Relaxed structures from a DFT study of the reaction Sn (adatom) + Si (top layer) → Sn (top layer) + Si (adatom) (an adatom's exchange into the top layer) on clean Si(001)-2×1, strained by −3.0% in its plane

They can include metastable forms and reference structures, such as a clean host or a free molecule. Learned potentials proposed many of the starting structures, and made any amorphous part.

A slab (H32Si112Sn), relaxed in r2SCAN+rVV10 with the first 64 atoms held:
145
Lattice="14.9135 0 0 0 14.9135 0 0 0 25" pbc="T T F"
H 1.864 0.753 6
H 5.593 0.753 6
H 9.321 0.753 6
H 13.049 0.753 6
H 1.864 2.975 6
H 5.593 2.975 6
H 9.321 2.975 6
H 13.049 2.975 6
H 1.864 4.482 6
H 5.593 4.482 6
H 9.321 4.482 6
H 13.049 4.482 6
H 1.864 6.704 6
H 5.593 6.704 6
H 9.321 6.704 6
H 13.049 6.704 6
H 1.864 8.21 6
H 5.593 8.21 6
H 9.321 8.21 6
H 13.049 8.21 6
H 1.864 10.432 6
H 5.593 10.432 6
H 9.321 10.432 6
H 13.049 10.432 6
H 1.864 11.938 6
H 5.593 11.938 6
H 9.321 11.938 6
H 13.049 11.938 6
H 1.864 14.16 6
H 5.593 14.16 6
H 9.321 14.16 6
H 13.049 14.16 6
Si 1.864 1.864 6.993
Si 5.593 1.864 6.993
Si 9.321 1.864 6.993
Si 13.049 1.864 6.993
Si 1.864 5.593 6.993
Si 5.593 5.593 6.993
Si 9.321 5.593 6.993
Si 13.049 5.593 6.993
Si 1.864 9.321 6.993
Si 5.593 9.321 6.993
Si 9.321 9.321 6.993
Si 13.049 9.321 6.993
Si 1.864 13.049 6.993
Si 5.593 13.049 6.993
Si 9.321 13.049 6.993
Si 13.049 13.049 6.993
Si 0 1.864 8.38
Si 3.728 1.864 8.38
Si 7.457 1.864 8.38
Si 11.185 1.864 8.38
Si 0 5.593 8.38
Si 3.728 5.593 8.38
Si 7.457 5.593 8.38
Si 11.185 5.593 8.38
Si 0 9.321 8.38
Si 3.728 9.321 8.38
Si 7.457 9.321 8.38
Si 11.185 9.321 8.38
Si 0 13.049 8.38
Si 3.728 13.049 8.38
Si 7.457 13.049 8.38
Si 11.185 13.049 8.38
Si 3.787 0.001 9.768
Si 14.89 0.001 9.764
Si 3.757 3.733 9.775
Si 7.402 3.73 9.778
Si 11.192 3.73 9.778
Si 14.85 3.729 9.771
Si 3.785 7.45 9.759
Si 7.443 7.456 9.766
Si 11.254 7.454 9.768
Si 14.899 7.453 9.76
Si 3.739 11.192 9.753
Si 7.407 11.186 9.765
Si 11.214 11.189 9.762
Si 14.856 11.187 9.766
Si 7.439 14.909 9.771
Si 11.235 14.909 9.779
Si 1.882 0.003 11.061
Si 1.842 3.733 11.064
Si 9.291 3.739 11.1
Si 9.351 7.418 11.064
Si 1.889 7.451 11.058
Si 1.844 11.187 11.063
Si 9.311 11.174 11.062
Si 9.334 14.891 11.093
Si 5.618 0.016 11.243
Si 13.076 0.005 11.246
Si 13.018 3.731 11.249
Si 5.612 7.434 11.224
Si 13.09 7.444 11.239
Si 5.558 11.209 11.21
Si 13.028 11.187 11.243
Si 5.576 3.751 11.264
Si 1.859 1.867 12.423
Si 9.31 1.852 12.44
Si 1.865 5.595 12.434
Si 1.879 9.317 12.414
Si 9.412 9.3 12.391
Si 1.856 13.052 12.425
Si 9.291 5.597 12.485
Si 9.304 13.007 12.466
Si 5.571 9.33 12.585
Si 5.59 1.876 12.679
Si 13.04 1.866 12.681
Si 5.629 5.611 12.717
Si 13.039 5.59 12.686
Si 13.087 9.314 12.652
Si 5.566 13.059 12.661
Si 13.057 13.054 12.673
Si 7.563 9.324 13.782
Si 3.634 1.762 13.973
Si 11.084 1.762 13.983
Si 0.083 1.979 13.975
Si 7.532 2.011 13.996
Si 0.085 5.473 13.984
Si 3.652 5.722 13.975
Si 11.093 5.73 13.998
Si 11.157 9.136 13.963
Si 3.669 9.217 13.95
Si 0.113 9.428 13.965
Si 0.089 12.926 13.985
Si 7.491 12.975 13.994
Si 3.629 13.186 13.976
Si 11.114 13.181 13.992
Si 7.569 5.604 14.065
Si 0.989 -0.001 14.724
Si 8.431 0.034 14.747
Si 2.738 3.747 14.725
Si 10.187 3.751 14.736
Si 1.012 7.448 14.723
Si 10.338 11.141 14.68
Si 2.76 11.19 14.716
Si 8.268 7.537 15.223
Si 8.077 11.109 15.298
Si 3.193 0.017 15.516
Si 10.639 0.012 15.518
Si 0.535 3.724 15.512
Si 7.988 3.765 15.506
Si 3.233 7.48 15.497
Si 10.671 7.469 15.55
Si 0.554 11.17 15.508
Sn 6.556 9.154 16.404

A slab (H32Si112Sn), relaxed in r2SCAN+rVV10 with the first 64 atoms held:
145
Lattice="14.9135 0 0 0 14.9135 0 0 0 25" pbc="T T F"
H 1.864 0.753 6
H 5.593 0.753 6
H 9.321 0.753 6
H 13.049 0.753 6
H 1.864 2.975 6
H 5.593 2.975 6
H 9.321 2.975 6
H 13.049 2.975 6
H 1.864 4.482 6
H 5.593 4.482 6
H 9.321 4.482 6
H 13.049 4.482 6
H 1.864 6.704 6
H 5.593 6.704 6
H 9.321 6.704 6
H 13.049 6.704 6
H 1.864 8.21 6
H 5.593 8.21 6
H 9.321 8.21 6
H 13.049 8.21 6
H 1.864 10.432 6
H 5.593 10.432 6
H 9.321 10.432 6
H 13.049 10.432 6
H 1.864 11.938 6
H 5.593 11.938 6
H 9.321 11.938 6
H 13.049 11.938 6
H 1.864 14.16 6
H 5.593 14.16 6
H 9.321 14.16 6
H 13.049 14.16 6
Si 1.864 1.864 6.993
Si 5.593 1.864 6.993
Si 9.321 1.864 6.993
Si 13.049 1.864 6.993
Si 1.864 5.593 6.993
Si 5.593 5.593 6.993
Si 9.321 5.593 6.993
Si 13.049 5.593 6.993
Si 1.864 9.321 6.993
Si 5.593 9.321 6.993
Si 9.321 9.321 6.993
Si 13.049 9.321 6.993
Si 1.864 13.049 6.993
Si 5.593 13.049 6.993
Si 9.321 13.049 6.993
Si 13.049 13.049 6.993
Si 0 1.864 8.38
Si 3.728 1.864 8.38
Si 7.457 1.864 8.38
Si 11.185 1.864 8.38
Si 0 5.593 8.38
Si 3.728 5.593 8.38
Si 7.457 5.593 8.38
Si 11.185 5.593 8.38
Si 0 9.321 8.38
Si 3.728 9.321 8.38
Si 7.457 9.321 8.38
Si 11.185 9.321 8.38
Si 0 13.049 8.38
Si 3.728 13.049 8.38
Si 7.457 13.049 8.38
Si 11.185 13.049 8.38
Si 14.894 0 9.768
Si 3.746 3.724 9.763
Si 7.408 3.735 9.784
Si 11.194 3.74 9.782
Si 14.845 3.732 9.773
Si 3.782 7.449 9.761
Si 7.431 7.445 9.756
Si 11.255 7.449 9.759
Si 14.898 7.452 9.759
Si 3.741 11.189 9.763
Si 7.393 11.194 9.763
Si 11.21 11.196 9.763
Si 14.853 11.191 9.766
Si 3.8 14.906 9.777
Si 7.439 14.912 9.768
Si 11.241 14.909 9.776
Si 9.344 7.452 11.033
Si 9.298 11.266 11.044
Si 1.89 0 11.064
Si 9.335 0.001 11.075
Si 1.841 3.72 11.061
Si 9.299 3.782 11.119
Si 1.884 7.459 11.062
Si 1.839 11.182 11.067
Si 5.562 3.692 11.241
Si 5.613 7.423 11.227
Si 13.086 7.45 11.232
Si 5.559 11.185 11.234
Si 13.028 11.205 11.242
Si 13.078 0.001 11.251
Si 13.013 3.742 11.26
Si 5.636 14.873 11.264
Si 9.334 9.356 12.287
Si 1.872 1.861 12.434
Si 9.339 1.879 12.411
Si 1.863 5.589 12.413
Si 1.86 9.318 12.435
Si 1.873 13.049 12.426
Si 9.342 5.668 12.528
Si 9.34 13.079 12.5
Si 5.549 9.3 12.616
Si 13.07 9.319 12.631
Si 5.601 1.827 12.681
Si 13.057 1.871 12.675
Si 5.577 5.553 12.663
Si 13.048 5.611 12.702
Si 5.63 13.006 12.723
Si 13.039 13.062 12.699
Si 7.552 9.326 13.779
Si 11.066 9.333 13.8
Si 7.579 1.85 13.946
Si 3.652 1.724 13.989
Si 11.103 1.772 13.964
Si 0.093 1.981 13.982
Si 7.478 5.341 14.032
Si 0.101 5.476 13.974
Si 3.631 5.691 13.967
Si 3.643 9.187 13.979
Si 0.075 9.44 13.981
Si 0.092 12.932 13.974
Si 3.648 13.148 13.977
Si 11.095 13.17 14.03
Si 11.142 5.755 14.102
Si 7.57 12.83 14.092
Si 8.353 7.349 14.606
Si 2.739 3.706 14.721
Si 10.211 3.749 14.748
Si 0.997 7.463 14.716
Si 2.739 11.169 14.723
Si 0.996 14.91 14.725
Si 8.524 14.807 14.762
Si 10.607 11.168 15.116
Si 8.162 10.943 15.348
Si 10.545 7.667 15.387
Si 10.721 0.037 15.544
Si 8.005 3.592 15.502
Si 0.538 3.729 15.516
Si 3.201 7.439 15.511
Si 0.534 11.185 15.513
Si 3.199 14.892 15.518
Sn 9.852 9.853 17.287

A slab (H32Si112Sn), relaxed in r2SCAN+rVV10 with the first 64 atoms held:
145
Lattice="14.9135 0 0 0 14.9135 0 0 0 25" pbc="T T F"
H 1.864 0.753 6
H 5.593 0.753 6
H 9.321 0.753 6
H 13.049 0.753 6
H 1.864 2.975 6
H 5.593 2.975 6
H 9.321 2.975 6
H 13.049 2.975 6
H 1.864 4.482 6
H 5.593 4.482 6
H 9.321 4.482 6
H 13.049 4.482 6
H 1.864 6.704 6
H 5.593 6.704 6
H 9.321 6.704 6
H 13.049 6.704 6
H 1.864 8.21 6
H 5.593 8.21 6
H 9.321 8.21 6
H 13.049 8.21 6
H 1.864 10.432 6
H 5.593 10.432 6
H 9.321 10.432 6
H 13.049 10.432 6
H 1.864 11.938 6
H 5.593 11.938 6
H 9.321 11.938 6
H 13.049 11.938 6
H 1.864 14.16 6
H 5.593 14.16 6
H 9.321 14.16 6
H 13.049 14.16 6
Si 1.864 1.864 6.993
Si 5.593 1.864 6.993
Si 9.321 1.864 6.993
Si 13.049 1.864 6.993
Si 1.864 5.593 6.993
Si 5.593 5.593 6.993
Si 9.321 5.593 6.993
Si 13.049 5.593 6.993
Si 1.864 9.321 6.993
Si 5.593 9.321 6.993
Si 9.321 9.321 6.993
Si 13.049 9.321 6.993
Si 1.864 13.049 6.993
Si 5.593 13.049 6.993
Si 9.321 13.049 6.993
Si 13.049 13.049 6.993
Si 0 1.864 8.38
Si 3.728 1.864 8.38
Si 7.457 1.864 8.38
Si 11.185 1.864 8.38
Si 0 5.593 8.38
Si 3.728 5.593 8.38
Si 7.457 5.593 8.38
Si 11.185 5.593 8.38
Si 0 9.321 8.38
Si 3.728 9.321 8.38
Si 7.457 9.321 8.38
Si 11.185 9.321 8.38
Si 0 13.049 8.38
Si 3.728 13.049 8.38
Si 7.457 13.049 8.38
Si 11.185 13.049 8.38
Si 3.748 0 9.768
Si 7.401 0.004 9.776
Si 11.203 0.002 9.768
Si 14.842 0.008 9.777
Si 3.789 3.723 9.766
Si 7.432 3.718 9.762
Si 11.248 3.72 9.763
Si 14.901 3.725 9.763
Si 3.744 7.461 9.759
Si 7.388 7.464 9.76
Si 11.21 7.468 9.756
Si 14.86 7.464 9.762
Si 3.797 11.181 9.773
Si 7.448 11.173 9.782
Si 11.234 11.179 9.784
Si 14.896 11.19 9.763
Si 9.344 3.649 11.044
Si 9.298 7.461 11.034
Si 1.838 0.001 11.064
Si 9.307 0 11.076
Si 1.889 3.732 11.066
Si 1.844 7.454 11.062
Si 9.343 11.131 11.117
Si 1.888 11.194 11.061
Si 5.614 3.709 11.242
Si 13.083 3.728 11.234
Si 5.556 7.463 11.233
Si 13.029 7.49 11.227
Si 13.08 11.221 11.241
Si 5.564 -0.001 11.251
Si 13.006 0.04 11.264
Si 5.629 11.172 11.26
Si 9.308 5.558 12.289
Si 1.856 1.865 12.426
Si 1.869 5.596 12.435
Si 1.865 9.324 12.413
Si 9.305 13.034 12.411
Si 1.857 13.053 12.434
Si 9.302 1.837 12.499
Si 9.3 9.247 12.526
Si 5.574 5.595 12.632
Si 13.092 5.613 12.616
Si 5.603 1.852 12.699
Si 13.012 1.907 12.722
Si 5.595 9.302 12.702
Si 13.065 9.359 12.663
Si 5.585 13.042 12.675
Si 13.041 13.085 12.681
Si 7.577 5.581 13.803
Si 11.09 5.585 13.78
Si 11.064 13.061 13.947
Si 7.547 1.744 14.029
Si 0.08 1.766 13.977
Si 3.636 1.981 13.975
Si 3.654 5.473 13.981
Si 0.085 5.726 13.979
Si 0.098 9.221 13.967
Si 3.628 9.437 13.974
Si 11.162 9.568 14.03
Si 3.636 12.933 13.982
Si 7.54 13.142 13.964
Si 0.077 13.189 13.988
Si 11.071 2.081 14.091
Si 7.501 9.157 14.101
Si 10.29 7.56 14.611
Si 2.733 0.004 14.725
Si 0.99 3.745 14.723
Si 2.732 7.45 14.716
Si 0.99 11.207 14.72
Si 8.432 11.164 14.747
Si 10.122 0.103 14.766
Si 8.036 3.744 15.118
Si 10.481 3.966 15.35
Si 8.097 7.247 15.392
Si 0.529 0.022 15.518
Si 3.194 3.728 15.514
Si 0.528 7.474 15.511
Si 3.191 11.184 15.515
Si 10.639 11.317 15.502
Si 7.923 14.876 15.543
Sn 8.796 5.047 17.293

A slab (H32Si112Sn), relaxed in r2SCAN+rVV10 with the first 64 atoms held:
145
Lattice="14.9135 0 0 0 14.9135 0 0 0 25" pbc="T T F"
H 1.864 0.753 6
H 5.593 0.753 6
H 9.321 0.753 6
H 13.049 0.753 6
H 1.864 2.975 6
H 5.593 2.975 6
H 9.321 2.975 6
H 13.049 2.975 6
H 1.864 4.482 6
H 5.593 4.482 6
H 9.321 4.482 6
H 13.049 4.482 6
H 1.864 6.704 6
H 5.593 6.704 6
H 9.321 6.704 6
H 13.049 6.704 6
H 1.864 8.21 6
H 5.593 8.21 6
H 9.321 8.21 6
H 13.049 8.21 6
H 1.864 10.432 6
H 5.593 10.432 6
H 9.321 10.432 6
H 13.049 10.432 6
H 1.864 11.938 6
H 5.593 11.938 6
H 9.321 11.938 6
H 13.049 11.938 6
H 1.864 14.16 6
H 5.593 14.16 6
H 9.321 14.16 6
H 13.049 14.16 6
Si 1.864 1.864 6.993
Si 5.593 1.864 6.993
Si 9.321 1.864 6.993
Si 13.049 1.864 6.993
Si 1.864 5.593 6.993
Si 5.593 5.593 6.993
Si 9.321 5.593 6.993
Si 13.049 5.593 6.993
Si 1.864 9.321 6.993
Si 5.593 9.321 6.993
Si 9.321 9.321 6.993
Si 13.049 9.321 6.993
Si 1.864 13.049 6.993
Si 5.593 13.049 6.993
Si 9.321 13.049 6.993
Si 13.049 13.049 6.993
Si 0 1.864 8.38
Si 3.728 1.864 8.38
Si 7.457 1.864 8.38
Si 11.185 1.864 8.38
Si 0 5.593 8.38
Si 3.728 5.593 8.38
Si 7.457 5.593 8.38
Si 11.185 5.593 8.38
Si 0 9.321 8.38
Si 3.728 9.321 8.38
Si 7.457 9.321 8.38
Si 11.185 9.321 8.38
Si 0 13.049 8.38
Si 3.728 13.049 8.38
Si 7.457 13.049 8.38
Si 11.185 13.049 8.38
Si 3.748 0 9.768
Si 3.798 3.732 9.773
Si 7.449 3.741 9.782
Si 11.234 3.735 9.784
Si 14.897 3.724 9.763
Si 7.387 7.45 9.759
Si 11.21 7.445 9.756
Si 14.859 7.45 9.762
Si 3.743 7.452 9.759
Si 3.789 11.19 9.766
Si 7.432 11.196 9.763
Si 11.249 11.194 9.763
Si 14.901 11.189 9.763
Si 7.401 14.91 9.776
Si 11.203 14.911 9.768
Si 14.842 14.906 9.777
Si 9.298 7.452 11.034
Si 9.344 11.265 11.044
Si 1.838 -0.001 11.064
Si 9.307 -0.001 11.076
Si 1.888 3.721 11.061
Si 9.343 3.783 11.118
Si 1.844 7.459 11.062
Si 1.89 11.183 11.067
Si 13.08 3.692 11.241
Si 13.029 7.424 11.227
Si 5.556 7.451 11.232
Si 5.614 11.205 11.243
Si 13.083 11.185 11.234
Si 5.564 0 11.251
Si 5.63 3.742 11.261
Si 13.005 14.874 11.264
Si 9.307 9.357 12.287
Si 1.857 1.862 12.432
Si 9.304 1.879 12.409
Si 1.865 5.59 12.414
Si 1.868 9.319 12.435
Si 1.855 13.049 12.427
Si 9.299 5.668 12.527
Si 9.302 13.077 12.5
Si 5.573 9.318 12.632
Si 13.091 9.3 12.617
Si 13.042 1.828 12.681
Si 5.585 1.871 12.675
Si 5.594 5.612 12.702
Si 13.065 5.554 12.662
Si 13.01 13.006 12.723
Si 5.603 13.061 12.699
Si 7.576 9.331 13.802
Si 11.088 9.331 13.779
Si 11.063 1.852 13.944
Si 0.078 1.722 13.988
Si 7.541 1.77 13.963
Si 3.636 1.983 13.982
Si 11.163 5.346 14.031
Si 3.628 5.479 13.975
Si 0.097 5.689 13.967
Si 0.084 9.184 13.979
Si 3.653 9.442 13.981
Si 3.636 12.933 13.975
Si 0.079 13.144 13.977
Si 7.547 13.167 14.03
Si 7.501 5.755 14.103
Si 11.071 12.831 14.094
Si 10.29 7.353 14.608
Si 0.989 3.704 14.72
Si 8.431 3.748 14.747
Si 2.731 7.465 14.717
Si 0.988 11.165 14.723
Si 2.734 14.912 14.724
Si 10.12 14.81 14.764
Si 8.037 11.166 15.118
Si 8.097 7.666 15.39
Si 10.483 10.945 15.354
Si 7.923 0.036 15.543
Si 10.637 3.595 15.499
Si 3.19 3.731 15.515
Si 0.527 7.437 15.511
Si 3.193 11.187 15.514
Si 0.53 14.89 15.517
Sn 8.792 9.859 17.293

A slab (H32Si112Sn), relaxed in r2SCAN+rVV10 with the first 64 atoms held:
145
Lattice="14.9135 0 0 0 14.9135 0 0 0 25" pbc="T T F"
H 1.864 0.753 6
H 5.593 0.753 6
H 9.321 0.753 6
H 13.049 0.753 6
H 1.864 2.975 6
H 5.593 2.975 6
H 9.321 2.975 6
H 13.049 2.975 6
H 1.864 4.482 6
H 5.593 4.482 6
H 9.321 4.482 6
H 13.049 4.482 6
H 1.864 6.704 6
H 5.593 6.704 6
H 9.321 6.704 6
H 13.049 6.704 6
H 1.864 8.21 6
H 5.593 8.21 6
H 9.321 8.21 6
H 13.049 8.21 6
H 1.864 10.432 6
H 5.593 10.432 6
H 9.321 10.432 6
H 13.049 10.432 6
H 1.864 11.938 6
H 5.593 11.938 6
H 9.321 11.938 6
H 13.049 11.938 6
H 1.864 14.16 6
H 5.593 14.16 6
H 9.321 14.16 6
H 13.049 14.16 6
Si 1.864 1.864 6.993
Si 5.593 1.864 6.993
Si 9.321 1.864 6.993
Si 13.049 1.864 6.993
Si 1.864 5.593 6.993
Si 5.593 5.593 6.993
Si 9.321 5.593 6.993
Si 13.049 5.593 6.993
Si 1.864 9.321 6.993
Si 5.593 9.321 6.993
Si 9.321 9.321 6.993
Si 13.049 9.321 6.993
Si 1.864 13.049 6.993
Si 5.593 13.049 6.993
Si 9.321 13.049 6.993
Si 13.049 13.049 6.993
Si 0 1.864 8.38
Si 3.728 1.864 8.38
Si 7.457 1.864 8.38
Si 11.185 1.864 8.38
Si 0 5.593 8.38
Si 3.728 5.593 8.38
Si 7.457 5.593 8.38
Si 11.185 5.593 8.38
Si 0 9.321 8.38
Si 3.728 9.321 8.38
Si 7.457 9.321 8.38
Si 11.185 9.321 8.38
Si 0 13.049 8.38
Si 3.728 13.049 8.38
Si 7.457 13.049 8.38
Si 11.185 13.049 8.38
Si 3.783 0 9.773
Si 7.436 -0.001 9.769
Si 11.241 0.003 9.763
Si 14.912 -0.001 9.768
Si 3.745 3.728 9.767
Si 7.392 3.729 9.77
Si 11.207 3.728 9.769
Si 14.854 3.729 9.772
Si 3.783 7.457 9.773
Si 7.433 7.458 9.769
Si 11.24 7.453 9.762
Si 14.911 7.458 9.768
Si 3.758 11.185 9.76
Si 7.392 11.185 9.773
Si 11.204 11.185 9.762
Si 14.845 11.185 9.764
Si 1.846 11.184 11.039
Si 1.842 3.728 11.071
Si 9.297 3.728 11.062
Si 1.894 7.479 11.095
Si 9.34 7.459 11.066
Si 9.3 11.184 11.06
Si 1.895 14.89 11.096
Si 9.342 14.91 11.067
Si 5.615 0 11.246
Si 13.08 0.021 11.217
Si 5.56 3.729 11.248
Si 13.079 7.435 11.217
Si 5.614 7.458 11.248
Si 13.016 11.185 11.241
Si 13.023 3.728 11.252
Si 5.561 11.185 11.257
Si 1.868 1.859 12.436
Si 9.321 1.863 12.428
Si 1.867 5.596 12.435
Si 9.321 5.593 12.426
Si 9.325 9.327 12.431
Si 1.869 9.366 12.443
Si 1.868 13.002 12.443
Si 9.326 13.041 12.431
Si 13.048 9.289 12.629
Si 13.049 13.081 12.631
Si 5.591 1.865 12.677
Si 13.058 1.862 12.679
Si 5.59 5.593 12.679
Si 13.058 5.594 12.68
Si 5.561 9.32 12.688
Si 5.563 13.053 12.686
Si 0.062 9.433 13.938
Si 0.062 12.932 13.94
Si 3.643 1.747 13.985
Si 11.101 1.748 13.975
Si 0.096 1.974 13.99
Si 7.543 1.985 13.978
Si 0.095 5.479 13.989
Si 7.543 5.471 13.978
Si 3.642 5.714 13.986
Si 11.1 5.712 13.974
Si 11.127 9.178 13.955
Si 3.6 9.297 14.023
Si 7.535 9.433 13.965
Si 7.535 12.938 13.966
Si 3.602 13.075 14.019
Si 11.127 13.194 13.956
Si 8.448 0.003 14.716
Si 2.739 3.73 14.734
Si 10.195 3.73 14.717
Si 0.995 7.47 14.728
Si 8.448 7.454 14.716
Si 10.291 11.187 14.666
Si 0.996 14.896 14.729
Si 2.541 11.184 15.264
Si 10.652 0.002 15.51
Si 0.534 3.727 15.521
Si 7.993 3.728 15.516
Si 3.199 7.486 15.492
Si 10.652 7.457 15.51
Si 0.209 11.181 15.516
Si 8.073 11.186 15.478
Si 3.201 14.886 15.489
Sn 4.934 11.202 15.854

A slab (H32Si112Sn), relaxed in r2SCAN+rVV10 with the first 64 atoms held:
145
Lattice="14.9135 0 0 0 14.9135 0 0 0 25" pbc="T T F"
H 1.864 0.753 6
H 5.593 0.753 6
H 9.321 0.753 6
H 13.049 0.753 6
H 1.864 2.975 6
H 5.593 2.975 6
H 9.321 2.975 6
H 13.049 2.975 6
H 1.864 4.482 6
H 5.593 4.482 6
H 9.321 4.482 6
H 13.049 4.482 6
H 1.864 6.704 6
H 5.593 6.704 6
H 9.321 6.704 6
H 13.049 6.704 6
H 1.864 8.21 6
H 5.593 8.21 6
H 9.321 8.21 6
H 13.049 8.21 6
H 1.864 10.432 6
H 5.593 10.432 6
H 9.321 10.432 6
H 13.049 10.432 6
H 1.864 11.938 6
H 5.593 11.938 6
H 9.321 11.938 6
H 13.049 11.938 6
H 1.864 14.16 6
H 5.593 14.16 6
H 9.321 14.16 6
H 13.049 14.16 6
Si 1.864 1.864 6.993
Si 5.593 1.864 6.993
Si 9.321 1.864 6.993
Si 13.049 1.864 6.993
Si 1.864 5.593 6.993
Si 5.593 5.593 6.993
Si 9.321 5.593 6.993
Si 13.049 5.593 6.993
Si 1.864 9.321 6.993
Si 5.593 9.321 6.993
Si 9.321 9.321 6.993
Si 13.049 9.321 6.993
Si 1.864 13.049 6.993
Si 5.593 13.049 6.993
Si 9.321 13.049 6.993
Si 13.049 13.049 6.993
Si 0 1.864 8.38
Si 3.728 1.864 8.38
Si 7.457 1.864 8.38
Si 11.185 1.864 8.38
Si 0 5.593 8.38
Si 3.728 5.593 8.38
Si 7.457 5.593 8.38
Si 11.185 5.593 8.38
Si 0 9.321 8.38
Si 3.728 9.321 8.38
Si 7.457 9.321 8.38
Si 11.185 9.321 8.38
Si 0 13.049 8.38
Si 3.728 13.049 8.38
Si 7.457 13.049 8.38
Si 11.185 13.049 8.38
Si 3.793 0 9.771
Si 7.451 0.001 9.778
Si 11.241 0.002 9.778
Si 14.886 0.004 9.775
Si 3.744 3.725 9.76
Si 7.388 3.726 9.769
Si 11.199 3.728 9.766
Si 14.856 3.722 9.759
Si 3.786 7.459 9.766
Si 7.427 7.461 9.761
Si 11.237 7.457 9.764
Si 14.904 7.463 9.752
Si 3.751 11.186 9.765
Si 7.407 11.18 9.779
Si 11.204 11.18 9.77
Si 14.855 11.186 9.768
Si 1.887 0.003 11.063
Si 9.352 0.011 11.099
Si 1.841 3.721 11.057
Si 9.29 3.687 11.065
Si 9.33 7.446 11.06
Si 1.884 7.458 11.063
Si 1.846 11.187 11.062
Si 9.309 11.164 11.092
Si 5.626 0.002 11.249
Si 5.552 3.715 11.24
Si 13.03 3.707 11.225
Si 5.614 7.458 11.243
Si 13.085 7.481 11.21
Si 5.566 11.19 11.246
Si 13.024 11.201 11.244
Si 13.067 0.023 11.263
Si 1.864 1.866 12.433
Si 1.85 5.587 12.412
Si 9.23 5.571 12.389
Si 1.874 9.323 12.426
Si 9.334 13.037 12.439
Si 1.871 13.052 12.424
Si 9.352 1.867 12.487
Si 9.341 9.279 12.463
Si 13.07 5.603 12.588
Si 5.605 1.861 12.687
Si 13.014 1.882 12.717
Si 5.555 5.586 12.653
Si 5.586 9.324 12.673
Si 13.077 9.33 12.661
Si 5.604 13.051 12.682
Si 13.052 13.062 12.679
Si 11.077 5.603 13.783
Si 3.645 1.745 13.982
Si 0.078 1.992 13.974
Si 7.55 2.002 14
Si 7.486 5.406 13.963
Si 0.061 5.486 13.95
Si 3.614 5.701 13.964
Si 3.64 9.199 13.986
Si 11.151 9.25 13.993
Si 0.099 9.456 13.976
Si 7.531 9.451 13.989
Si 0.095 12.944 13.972
Si 7.56 12.947 13.982
Si 3.647 13.165 13.976
Si 11.111 13.2 13.995
Si 11.075 1.876 14.065
Si 0.993 0.016 14.721
Si 8.458 0.022 14.734
Si 2.717 3.721 14.72
Si 8.31 7.411 14.678
Si 0.97 7.459 14.714
Si 2.741 11.186 14.725
Si 10.214 11.223 14.747
Si 10.38 3.812 15.222
Si 10.569 7.385 15.305
Si 10.657 0.039 15.508
Si 0.498 3.749 15.497
Si 3.175 7.443 15.509
Si 0.536 11.2 15.515
Si 8.006 11.196 15.515
Si 3.195 14.911 15.513
Si 7.976 3.739 15.55
Sn 12.096 5.428 16.399
